Relaxed structures: amorphous SiO2/HfO2 with an oxide layer of 75% C and 25% Ge

Each slab has the added oxide between SiO2 below and HfO2 above. Learned potentials melted, quenched and relaxed it. DFT then relaxed only its middle, for up to 12 steps.

A slab (C6Ge2Hf24O112Si24), relaxed in r2SCAN:
168
Lattice="10.5 0 0 0 10.5 0 0 0 30" pbc="T T F"
O 0.84 8.941 5.163
O 9.098 7.178 5.405
O 3.725 9.862 5.426
O 5.346 7.885 5.482
O 6.382 10.398 5.617
O 1.665 0.791 5.73
O 8.989 4.465 5.667
O 8.192 1.866 5.822
O 2.261 3.598 5.894
O 4.191 5.452 5.858
O 6.791 5.821 5.883
Si 9.937 8.491 5.942
Si 2.143 9.735 5.867
Si 5.168 9.394 6.05
O 8.937 9.77 6.031
Si 8.383 5.905 6.152
Si 7.77 0.373 6.33
Si 5.375 6.476 6.28
Si 1.586 2.216 6.492
Si 9.028 3.075 6.519
O 0.037 2.566 6.698
Si 2.922 4.879 6.686
O 1.899 6.135 6.925
O 2.336 8.826 7.228
O 10.449 7.977 7.396
Si 1.474 7.513 7.705
O 5.347 9.317 7.678
O 8.534 5.994 7.777
O 7.542 0.557 7.926
O 2.355 1.893 7.878
O 5.153 6.781 7.878
O 8.458 3.424 8.017
O 3.437 4.273 8.117
Si 5.214 8.133 8.793
Si 2.932 2.97 8.932
Si 8.52 4.809 8.887
O 1.622 7.2 9.268
Si 7.952 0.816 9.443
O 9.57 0.862 9.583
O 3.932 8.61 9.654
O 4.038 2.223 9.836
O 9.873 4.92 9.78
O 1.715 3.411 9.893
O 6.329 7.829 9.944
O 7.302 4.907 9.95
O 7.236 2.054 10.223
O 0.754 9.453 10.207
O 7.518 10.063 10.378
Si 1.183 7.933 10.641
Si 10.455 0.233 10.796
Si 3.665 9.021 11.201
O 3.336 0.097 11.324
Si 3.845 1.632 11.349
Si 10.152 5.377 11.319
Si 1.398 2.971 11.415
O 0.178 6.904 11.368
O 0.656 1.528 11.452
Si 7.282 5.021 11.582
Si 6.252 7.769 11.584
O 2.396 8.152 11.678
Si 6.767 2.076 11.797
Si 8.003 9.996 11.937
O 0.598 4.24 12.031
O 6.265 6.206 11.994
O 9.611 10.034 12.001
O 5.253 1.648 12.059
O 2.815 2.624 12.128
O 8.755 5.408 12.114
O 4.928 8.551 12.078
O 6.908 3.609 12.272
O 7.445 8.551 12.389
O 7.563 0.911 12.618
O 9.629 1.576 14.649
O 5.057 5.265 14.613
C 5.065 4.104 14.699
O 5.045 2.938 14.756
C 10.457 0.834 14.921
O 8.702 9.265 15.061
O 0.793 0.045 15.175
O 1.587 3.192 15.421
O 1.356 6.211 15.377
C 8.232 8.257 15.413
O 9.429 4.505 15.49
Ge 0.684 4.652 15.7
O 7.747 7.274 15.786
O 7.382 4.345 16.355
C 8.562 4.46 16.558
O 2.891 8.456 16.625
O 5.947 10.426 16.606
O 3.011 1.041 16.856
Hf 2.573 2.903 17.189
Hf 1.924 6.88 17.225
Hf 1.852 10.028 17.154
O 4.11 4.058 17.285
O 1.192 4.73 17.448
O 0.434 8.306 17.538
C 6.524 10.225 17.576
O 9.116 4.553 17.737
O 0.356 0.829 17.933
O 7.173 9.996 18.529
O 3.306 6.335 18.634
Hf 5.182 4.67 18.835
O 6.534 3.227 19.048
O 6.365 6.223 18.971
O 1.536 2.924 19.069
O 4.05 2.157 19.21
Hf 0.008 4.486 19.231
O 1.956 9.65 19.185
O 0.814 6.458 19.344
O 4.603 10.456 19.409
Hf 0.141 8.427 19.512
Ge 0.168 1.227 19.612
O 9.568 2.59 19.841
C 4.283 1.084 19.856
O 8.781 7.951 20.014
O 9.689 10.286 20.151
O 8.899 4.968 20.382
O 3.862 4.591 20.469
Hf 2.645 6.332 20.512
Hf 7.68 3.121 20.574
Hf 7.461 6.431 20.554
Hf 7.766 9.798 20.722
Hf 2.676 2.978 20.753
Hf 3.071 9.545 20.83
O 3.902 7.86 20.88
O 6.999 1.135 21.05
O 1.292 1.252 21.039
O 3.941 1.138 21.136
O 1.326 4.561 21.098
O 6.49 4.679 21.228
O 1.351 8.203 21.176
O 6.592 8.259 21.203
O 2.505 2.896 22.813
O 7.754 2.907 22.805
O 2.507 6.402 22.811
O 7.757 6.393 22.804
O 2.503 9.898 22.812
O 7.752 9.895 22.804
O 5.227 2.901 22.999
O 10.48 2.901 22.999
O 5.23 6.399 22.997
O 10.482 6.401 23.004
O 5.226 9.9 23
O 10.477 9.9 22.998
Hf 1.097 1.15 23.295
Hf 6.343 1.15 23.287
Hf 1.099 4.65 23.295
Hf 6.351 4.65 23.29
Hf 1.099 8.151 23.297
Hf 6.346 8.15 23.287
Hf 3.765 2.898 24.395
Hf 9.012 2.899 24.388
Hf 3.767 6.398 24.393
Hf 9.012 6.397 24.39
Hf 3.762 9.898 24.395
Hf 9.01 9.898 24.388
O 2.471 1.148 24.767
O 4.913 1.15 24.819
O 10.16 1.149 24.817
O 7.72 1.151 24.753
O 4.918 4.649 24.817
O 10.165 4.648 24.819
O 2.476 4.651 24.765
O 7.723 4.652 24.765
O 4.916 8.148 24.816
O 7.721 8.147 24.756
O 2.473 8.151 24.768
O 10.162 8.151 24.82

A slab (C6Ge2Hf24O112Si24), relaxed in r2SCAN:
168
Lattice="10.5 0 0 0 10.5 0 0 0 30" pbc="T T F"
O 9.739 0.756 5.153
O 1.187 9.284 5.283
O 9.006 8.667 5.481
O 8.738 3.546 5.58
O 8.251 6.157 5.564
Si 10.173 9.781 5.739
O 2.245 6.961 5.94
O 3.973 8.956 5.882
O 6.047 0.08 5.998
Si 9.345 2.083 6.064
O 5.645 2.652 6.089
O 3.972 4.904 6.089
O 6.487 8.022 6.151
Si 2.411 8.58 6.154
Si 8.047 7.609 6.278
Si 8.325 4.835 6.501
O 3.032 2.526 6.607
Si 5.438 9.182 6.557
O 0.265 2.458 6.73
Si 4.377 3.445 6.721
Si 6.451 1.424 6.801
O 8.058 1.578 6.924
Si 2.793 5.747 6.868
O 1.712 4.614 7.34
O 6.914 4.845 7.348
Si 1.647 2.975 7.362
O 10.213 9.863 7.36
O 9.506 5.06 7.614
O 2.159 9.079 7.69
O 8.411 7.379 7.887
O 3.34 6.514 8.181
O 5.422 9.258 8.2
O 5.941 1.275 8.334
O 4.755 3.789 8.281
O 0.404 7.352 8.284
Si 0.667 8.96 8.304
Si 9.608 6.411 8.512
Si 6.05 4.673 8.729
O 1.731 2.239 8.791
Si 5.197 0.062 9.139
O 3.703 0.666 9.229
O 5.542 6.045 9.371
Si 4.004 6.476 9.637
Si 2.814 1.825 9.861
O 6.859 3.933 9.905
O 0.86 9.467 9.905
O 9.402 6.225 10.084
O 4.038 7.991 10.075
O 3.392 3.199 10.43
O 0.895 4.591 10.508
O 5.458 10.046 10.683
O 8.77 0.945 10.774
O 3.256 5.66 10.836
O 1.994 1.15 11.086
Si 2.399 4.298 11.151
Si 10.056 5.235 11.19
Si 4.464 8.884 11.318
Si 1.563 10.031 11.304
C 8.528 10.496 11.408
Si 7.199 4.155 11.466
O 8.827 4.194 11.531
O 3.009 9.415 11.786
O 6.464 5.554 12.031
O 8.272 9.532 12.01
O 6.767 2.892 12.364
O 5.25 7.951 12.415
O 2.099 3.636 12.569
O 0.719 10.351 12.617
O 10.313 5.789 12.667
Si 5.903 6.634 13.086
Hf 1.336 1.811 13.163
O 10.097 2.544 13.393
O 7.463 7.399 13.636
Si 6.684 3.16 13.989
Hf 9.694 4.34 13.959
O 4.617 0.157 14.172
O 5.134 3.62 14.175
O 7.717 4.432 14.261
O 5.235 6.251 14.47
C 8.068 7.462 14.673
C 5.5 10.142 14.728
O 2.16 2.176 14.875
O 7.043 2.016 15.018
O 0.574 4.629 15.244
O 6.379 9.576 15.238
Ge 4.863 4.758 15.466
O 8.722 7.518 15.604
Ge 1.901 3.639 15.807
O 3.194 4.808 15.884
O 9.082 3 16.743
O 5.833 4.403 16.855
O 5.224 1.444 17.007
Hf 7.158 2.452 17.019
O 1.319 3.059 17.322
O 0.223 10.408 17.27
Si 10.278 3.396 17.767
O 7.657 0.67 17.922
C 4.405 1.32 17.969
C 0.097 9.686 18.231
O 3.952 0.171 18.3
O 10.182 4.931 18.259
O 10.494 8.386 18.33
O 4.05 2.393 18.598
C 7 0.009 18.833
O 6.991 3.375 18.843
O 6.733 6.485 18.775
O 7.014 9.254 18.846
Hf 5.637 4.942 19.146
O 10.177 2.619 19.195
O 3.37 7.99 19.238
O 3.553 4.897 19.484
O 0.039 10.204 19.512
O 6.328 0.711 19.692
Hf 3.45 9.758 20.113
Hf 10.196 4.97 20.219
O 9.008 6.551 20.304
Hf 6.926 7.708 20.348
O 2.361 1.125 20.418
Hf 3.291 2.947 20.41
Hf 10.37 8.115 20.397
O 1.175 6.377 20.502
Hf 0.159 1.428 20.643
Hf 7.295 2.342 20.6
Hf 3.248 6.631 20.581
O 5.304 6.295 20.763
O 5.281 3.442 20.894
O 8.757 1.136 20.962
O 1.474 3.655 20.962
O 8.633 3.869 21.028
O 8.594 8.877 21.016
O 1.757 8.982 21.027
O 5.141 9.081 20.968
O 3.43 2.453 22.606
O 6.918 2.451 22.61
O 10.405 2.453 22.604
O 3.44 7.705 22.599
O 6.93 7.702 22.605
O 10.42 7.703 22.602
O 3.428 4.98 22.803
O 6.924 4.981 22.808
O 10.422 4.978 22.802
O 3.426 10.232 22.793
O 6.924 10.232 22.802
O 10.421 10.231 22.795
Hf 1.673 3.872 23.087
Hf 5.176 3.867 23.096
Hf 8.67 3.866 23.093
Hf 1.674 9.122 23.079
Hf 5.176 9.117 23.083
Hf 8.672 9.117 23.086
Hf 3.422 1.203 24.188
Hf 6.92 1.204 24.195
Hf 10.417 1.204 24.187
Hf 3.431 6.458 24.187
Hf 6.928 6.458 24.194
Hf 10.426 6.456 24.188
O 1.671 0.063 24.605
O 5.168 0.057 24.61
O 8.673 0.058 24.613
O 1.665 2.502 24.554
O 5.17 2.5 24.572
O 8.664 2.501 24.57
O 1.677 5.316 24.611
O 5.175 5.312 24.619
O 8.679 5.31 24.617
O 1.681 7.756 24.551
O 5.181 7.754 24.563
O 8.677 7.753 24.565

A slab (C6Ge2Hf24O112Si24), relaxed in r2SCAN:
168
Lattice="10.5 0 0 0 10.5 0 0 0 30" pbc="T T F"
O 8.508 2.124 5.348
O 0.157 7.94 5.315
O 2.84 7.321 5.398
O 8 7.351 5.359
O 0.565 1.267 5.502
O 2.162 9.77 5.512
O 5.884 2.443 5.587
O 5.411 6.386 5.563
O 3.276 1.653 5.719
O 7.429 4.682 5.716
O 9.048 9.944 5.713
Si 1.643 8.293 5.895
Si 9.534 1 5.981
Si 7.337 3.072 6.021
Si 6.974 6.236 6.034
Si 9.2 8.319 5.965
Si 1.981 0.748 6.128
Si 3.934 6.487 6.257
Si 4.66 1.943 6.537
O 3.195 5.057 6.482
O 4.979 0.571 7.353
O 1.437 8.235 7.492
O 9.583 1.3 7.584
O 7.467 2.858 7.629
O 4.41 3.12 7.626
O 7.012 6.582 7.636
O 9.196 7.953 7.567
O 4.149 7.168 7.699
O 1.915 0.639 7.773
Si 3.121 4.091 7.77
O 1.792 3.168 7.902
O 7.395 0.229 8.199
Si 8.22 1.629 8.387
O 5.564 8.961 8.461
Si 5.835 0.018 8.606
Si 8.152 7.243 8.596
Si 1.863 1.843 8.865
Si 1.717 8.272 9.028
Si 4.525 7.935 9.233
O 3.068 4.54 9.33
O 3.16 8.845 9.401
O 1.556 6.732 9.54
O 8.737 6.078 9.591
O 7.782 8.4 9.695
O 3.119 1.546 9.911
O 0.612 1.834 9.926
O 8.386 2.135 9.9
O 0.672 9.14 9.931
O 5.713 0.775 10.024
O 4.174 6.56 10.142
Si 2.765 5.856 10.175
O 5.361 8.375 10.751
Si 6.901 8.407 11.066
Si 8.522 5.888 11.187
Si 8.23 2.803 11.344
Si 3.121 1.005 11.445
O 7.911 4.387 11.415
Si 0.434 1.66 11.528
Si 1.039 9.42 11.475
Si 6.095 0.712 11.582
O 2.144 5.621 11.693
O 2.537 10.012 11.695
O 7.572 7.075 11.832
O 6.97 9.855 11.93
O 0.049 0.124 11.967
O 9.957 5.892 11.962
O 7.02 1.981 12.082
O 9.697 2.574 12.062
O 4.577 1.017 12.226
O 1.94 1.949 12.183
O 0.937 8.046 12.33
Si 0.912 6.428 12.369
O 3.852 3.712 13.422
O 1.131 6.092 13.975
C 3.52 2.97 14.211
O 7.343 4.593 14.347
O 0.407 2.632 14.489
C 9.874 2.23 14.824
C 6.648 3.855 14.899
O 3.213 2.223 15.096
O 8.848 1.84 15.2
O 5.714 8.282 15.353
O 5.939 3.128 15.475
Ge 1.014 5.707 15.589
O 2.736 9.473 15.567
O 9.907 4.854 15.875
C 6.718 8.112 15.896
O 2.274 4.501 15.959
C 3.505 10.125 16.112
O 7.722 7.927 16.464
O 4.299 0.3 16.659
Ge 2.288 2.989 16.752
O 1.017 6.888 16.811
O 1.037 1.886 17.017
C 9.415 4.987 17.059
O 8.202 5.259 17.207
O 10.191 4.85 18.098
O 3.27 2.87 18.202
O 5.952 7.78 18.635
O 9.434 10.377 18.566
O 6.128 10.496 18.639
O 6.145 2.469 18.718
O 2.653 5.343 18.665
O 5.907 5.299 18.655
O 2.675 7.885 18.742
O 2.528 0.309 18.784
O 9.424 2.415 18.754
Hf 0.984 6.585 18.82
Hf 7.602 6.551 18.81
O 9.503 7.432 18.774
Hf 0.569 1.087 18.861
Hf 4.437 1.164 18.951
Hf 7.789 1.157 19.113
Hf 4.293 6.49 19.128
Hf 9.648 3.842 20.15
Hf 2.622 3.912 20.137
Hf 6.095 3.876 20.125
O 7.968 4.988 20.081
Hf 9.528 8.981 20.14
Hf 6.061 9.117 20.186
Hf 2.523 9.252 20.2
O 0.805 5.015 20.314
O 0.954 2.46 20.413
O 0.69 10.207 20.392
O 4.349 10.261 20.427
O 4.31 5.008 20.55
O 7.826 10.228 20.529
O 4.265 2.462 20.56
O 0.844 7.75 20.587
O 7.714 7.691 20.583
O 7.794 2.495 20.682
O 4.36 7.742 20.691
O 2.571 3.615 22.285
O 6.069 3.621 22.283
O 9.57 3.615 22.28
O 2.572 8.863 22.284
O 6.07 8.87 22.281
O 9.567 8.866 22.281
O 2.569 1.086 22.477
O 6.069 1.093 22.475
O 9.57 1.089 22.477
O 2.569 6.335 22.478
O 6.069 6.343 22.481
O 9.57 6.338 22.472
Hf 0.821 2.203 22.766
Hf 4.319 2.206 22.766
Hf 7.82 2.207 22.764
Hf 0.82 7.452 22.763
Hf 4.318 7.455 22.768
Hf 7.82 7.457 22.764
Hf 2.569 4.866 23.87
Hf 6.069 4.87 23.869
Hf 9.569 4.869 23.864
Hf 2.569 10.116 23.868
Hf 6.069 10.12 23.865
Hf 9.568 10.117 23.866
O 0.819 3.572 24.238
O 4.32 3.574 24.241
O 7.82 3.575 24.238
O 0.818 8.822 24.235
O 4.321 8.824 24.241
O 7.82 8.825 24.239
O 0.819 0.764 24.296
O 4.319 0.766 24.292
O 7.818 0.767 24.29
O 0.816 6.015 24.293
O 4.317 6.015 24.296
O 7.822 6.017 24.291

A slab (C6Ge2Hf24O112Si24), relaxed in r2SCAN:
168
Lattice="10.5 0 0 0 10.5 0 0 0 30" pbc="T T F"
O 2.934 7.616 5.129
O 2.021 5.082 5.282
O 2.283 10.496 5.497
O 10.009 3.853 5.647
O 4.697 5.555 5.687
Si 3.159 6.142 5.812
O 1.854 2.555 5.902
O 7.084 4.106 5.903
Si 2.674 8.983 6.011
Si 1.091 3.98 6.08
O 6.705 0.15 6.261
Si 2.622 1.268 6.481
O 4.266 1.364 6.468
Si 8.585 3.684 6.494
O 9.384 10.019 6.457
Si 6.032 5.204 6.577
O 4.204 9.258 6.588
O 8.49 2.088 6.838
O 6.965 6.523 6.83
O 1.292 8.655 6.842
Si 5.177 0.056 6.867
Si 8.154 0.487 6.988
O 9.471 7.399 7.06
Si 10.236 8.835 7.253
O 2.877 6.383 7.4
O 1.141 4.42 7.647
O 8.774 4.814 7.674
Si 8.352 6.4 7.693
O 2.164 1.002 8.04
O 5.543 4.683 8.05
O 5.476 10.496 8.43
Si 2.068 5.465 8.463
O 8.065 0.122 8.566
O 3.917 2.801 8.57
O 10.206 9.215 8.834
Si 4.587 4.132 9.169
Si 2.793 1.877 9.268
O 8.122 6.772 9.271
O 1.015 6.243 9.383
O 3.288 5.055 9.48
Si 9.071 9.996 9.666
Si 4.847 10.377 9.958
O 3.615 0.896 10.226
O 1.856 2.824 10.175
O 9.779 0.763 10.446
O 5.538 3.89 10.443
O 6.145 0.434 10.718
O 8.423 8.939 10.696
O 4.184 9.036 10.669
Si 8.46 7.303 10.774
Si 0.945 6.408 10.994
C 9.162 1.683 11.217
O 9.446 2.842 11.21
O 9.899 6.781 11.314
O 1.909 7.684 11.298
Si 2.064 3.494 11.665
O 1.343 4.968 11.71
Si 3.023 8.738 11.832
O 7.352 6.882 11.881
O 8.267 1.118 12.037
Si 5.22 3.751 12.023
Si 6.649 0.945 12.14
O 3.614 3.724 12.116
O 2.382 10.137 12.393
O 5.942 2.387 12.561
O 1.641 2.269 12.653
O 5.788 5.01 12.831
O 3.673 7.918 13.07
Si 6.751 6.242 13.241
O 6.209 10.445 13.282
Si 2.302 0.96 13.368
O 0.509 8.215 13.714
O 3.689 1.181 14.127
C 9.936 8.449 14.09
O 7.955 5.725 14.183
O 5.883 7.279 14.162
O 8.856 8.677 14.446
O 1.147 0.698 14.541
Si 4.303 7.444 14.451
O 8.709 3.18 14.7
Hf 5.564 1.044 14.824
O 7.834 1.149 14.914
O 3.937 5.806 14.9
C 8.517 2.056 15.388
Ge 8.442 4.742 15.508
O 5.896 2.815 15.647
O 3.696 8.244 15.702
C 1.349 0.526 15.836
O 10.007 5.549 15.874
C 3.504 5.503 16.072
O 1.094 9.84 16.242
O 5.51 10.305 16.33
O 9.099 1.989 16.532
O 0.329 7.501 16.475
O 1.703 1.473 16.559
O 2.507 6.054 16.616
O 4.083 4.629 16.812
C 10.122 6.518 16.783
O 7.524 4.615 16.97
Hf 2.237 8.389 17.082
Hf 5.627 3.32 17.508
O 4.071 1.97 17.735
O 9.537 6.412 17.909
O 3.025 10.013 18.044
Hf 5.007 0.204 18.125
O 8.121 10.036 18.331
O 6.627 1.742 18.376
Hf 8.681 1.5 18.461
O 1.583 3.555 18.612
O 1.711 7.118 18.62
O 0.215 0.794 18.717
Hf 2.312 1.595 18.703
Hf 3.021 5.325 18.766
O 4.349 6.771 18.902
O 9.255 3.476 18.965
O 6.165 4.601 18.987
Hf 8.086 5.169 19.024
O 7.32 7.232 19.222
Ge 8.132 8.777 19.487
O 3.997 3.85 19.693
O 5.257 9.442 19.675
O 9.867 8.726 19.991
Hf 0.385 3.797 20.207
O 3.797 1.074 20.338
Hf 0.717 7.183 20.304
Hf 5.471 7.515 20.341
O 1.858 5.347 20.509
O 9.762 5.561 20.467
Hf 0.031 0.151 20.606
O 8.972 1.488 20.609
O 1.34 1.875 20.662
O 2.166 8.558 20.752
O 7.386 4.587 20.914
O 7.318 9.307 20.933
Hf 5.396 3.997 21.13
Hf 5.306 0.133 21.483
O 4.5 5.919 21.514
O 6.192 2.09 21.645
O 6.842 7.039 21.937
O 4.835 8.56 22.176
O 1.307 10.369 22.174
O 0.943 3.724 22.299
O 1.161 6.984 22.314
O 9.318 10.344 22.298
Hf 2.519 1.732 22.436
Hf 8.125 1.589 22.588
O 3.567 3.551 22.589
Hf 2.462 5.345 22.614
Hf 8.158 5.412 22.554
O 9.204 7.202 22.552
Hf 2.75 8.769 22.623
O 8.813 3.508 22.793
O 3.746 0.193 22.861
O 6.818 0.005 22.957
Hf 7.821 8.712 22.959
O 6.249 4.925 23.334
Hf 5.375 6.789 23.413
O 3.38 6.936 23.674
Hf 0.126 10.442 23.887
Hf 10.45 3.557 23.994
Hf 0.065 7.095 24.013
O 1.338 1.774 24.099
O 9.334 1.592 24.281
O 1.331 5.199 24.322
O 9.354 5.383 24.334
O 1.419 8.82 24.253
O 6.651 7.915 24.364
O 9.392 8.852 24.438

A slab (C6Ge2Hf24O112Si24), relaxed in r2SCAN:
168
Lattice="10.5 0 0 0 10.5 0 0 0 30" pbc="T T F"
O 0.076 7.246 5.112
O 2.615 6.814 5.288
O 7.717 6.801 5.641
O 3.907 4.44 5.693
O 5.443 2.107 5.779
O 6.523 4.466 5.83
O 1.752 9.341 5.754
O 3.986 0.092 5.938
O 5.176 6.732 5.93
Si 1.427 7.761 5.864
Si 9.23 7.217 6.041
Si 3.738 6.014 6.121
O 6.92 10.473 6.124
O 9.103 8.836 6.227
Si 5.208 3.607 6.256
Si 6.545 5.991 6.397
Si 5.449 0.635 6.458
Si 2.524 10.424 6.686
O 1.488 1.186 6.912
Si 8.323 10.082 6.895
O 9.348 0.839 7.097
O 10.342 3.313 7.126
O 9.539 5.99 7.085
O 1.266 7.563 7.48
Si 0.108 1.765 7.606
O 3.376 6.123 7.705
O 5.057 3.62 7.872
Si 10.142 4.735 7.906
O 6.45 5.825 8.048
O 5.37 0.556 8.077
O 2.964 9.984 8.204
O 7.96 9.428 8.321
O 1.083 5.178 8.517
Si 2.001 6.512 8.477
Si 5.653 4.68 8.935
Si 4.172 0.146 9.083
O 9.101 4.467 9.116
O 0.175 1.813 9.231
O 3.611 1.517 9.757
O 6.632 3.863 9.921
O 4.487 5.196 9.948
O 2.409 7.149 9.877
Si 8.189 9.516 9.95
O 4.703 9.699 10.25
O 7.904 0.592 10.251
O 9.956 6.457 10.508
O 9.684 9.014 10.466
Si 9.528 4.922 10.611
Si 0.264 2.37 10.755
O 0.306 3.982 10.945
O 7.278 8.706 11.078
Si 3.145 1.827 11.271
O 1.564 1.774 11.437
Si 10.142 7.762 11.426
Si 6.912 3.95 11.511
Si 4.218 4.782 11.501
Si 2.571 7.253 11.483
Si 8.106 1.267 11.715
O 9.565 1.908 11.713
O 3.674 3.277 11.7
O 8.331 4.711 11.68
Si 4.333 9.719 11.838
O 7.02 2.421 12.037
O 1.156 7.839 11.952
O 3.116 5.827 12.061
O 3.582 8.338 12.069
O 3.604 0.607 12.218
O 5.692 4.762 12.223
Si 7.095 9.263 12.641
O 8.056 0.073 12.799
O 9.362 7.443 12.774
O 5.592 9.733 12.786
O 7.306 8.343 13.946
O 1.031 3.503 14.165
C 0.776 2.381 14.322
Ge 8.913 7.861 14.399
O 0.475 1.271 14.489
O 5.594 1.393 14.58
O 7.741 3.529 14.765
O 1.583 6.456 14.804
C 4.594 1.86 14.936
O 9.947 9.051 15.101
O 3.598 2.352 15.292
C 2.262 5.874 15.547
O 8.692 6.46 15.488
C 8.461 3.288 15.628
O 2.222 9.905 15.773
O 4.117 8.65 15.851
C 3.001 8.942 16.157
O 2.93 5.302 16.303
O 9.201 3.047 16.502
Hf 0.424 9.516 16.74
O 7.584 10.09 16.736
O 2.269 8.176 17.114
Ge 8.373 6.846 17.163
O 6.218 1.272 17.416
C 7.215 0.442 17.49
O 0.014 0.764 17.531
O 6.699 7.16 17.484
O 9.76 7.941 17.523
O 8.819 5.897 18.616
O 7.934 0.689 18.692
Hf 9.798 2.15 18.738
O 0.697 3.468 18.913
O 4.822 3.563 18.922
O 8.054 3.33 19
O 4.483 9.028 19.002
Hf 2.729 7.832 19.089
O 0.95 9.077 19.074
Hf 6.318 2.375 19.198
Hf 6.034 7.611 19.294
O 7.992 8.463 19.428
O 1.314 6.441 19.506
O 4.168 6.472 19.478
Hf 9.956 7.514 19.558
O 9.858 0.869 20.337
O 2.761 0.811 20.407
O 6.468 5.989 20.386
O 6.095 0.826 20.473
Hf 0.912 4.653 20.478
Hf 4.63 4.743 20.459
Hf 8.157 4.82 20.479
Hf 7.995 10.07 20.535
Hf 4.402 10.217 20.637
Hf 1.064 10.326 20.651
O 9.725 6.048 20.916
O 6.334 3.538 21.032
O 2.778 4.016 20.993
O 2.736 8.767 21.008
O 9.736 3.517 21.062
O 6.173 8.861 21.054
O 9.808 8.923 21.092
O 1.018 4.764 22.676
O 4.502 4.764 22.677
O 8.012 4.758 22.674
O 1.015 10.017 22.695
O 4.506 10.016 22.695
O 8.012 10.012 22.693
O 1.014 2.234 22.888
O 4.514 2.235 22.888
O 8.013 2.23 22.879
O 1.016 7.488 22.878
O 4.512 7.489 22.878
O 8.014 7.484 22.871
Hf 6.264 3.346 23.162
Hf 9.764 3.345 23.162
Hf 2.763 3.352 23.166
Hf 2.764 8.608 23.175
Hf 6.264 8.602 23.17
Hf 9.765 8.602 23.171
Hf 1.013 0.765 24.282
Hf 4.513 0.765 24.282
Hf 8.014 0.763 24.278
Hf 1.016 6.012 24.262
Hf 4.512 6.013 24.263
Hf 8.014 6.01 24.258
O 2.762 4.719 24.641
O 6.262 4.718 24.628
O 9.765 4.715 24.63
O 6.264 9.967 24.648
O 2.764 1.914 24.701
O 6.267 1.911 24.7
O 9.76 1.91 24.7
O 2.764 7.162 24.694
O 6.266 7.158 24.689
O 9.762 7.155 24.688
O 2.763 9.969 24.658
O 9.763 9.965 24.65
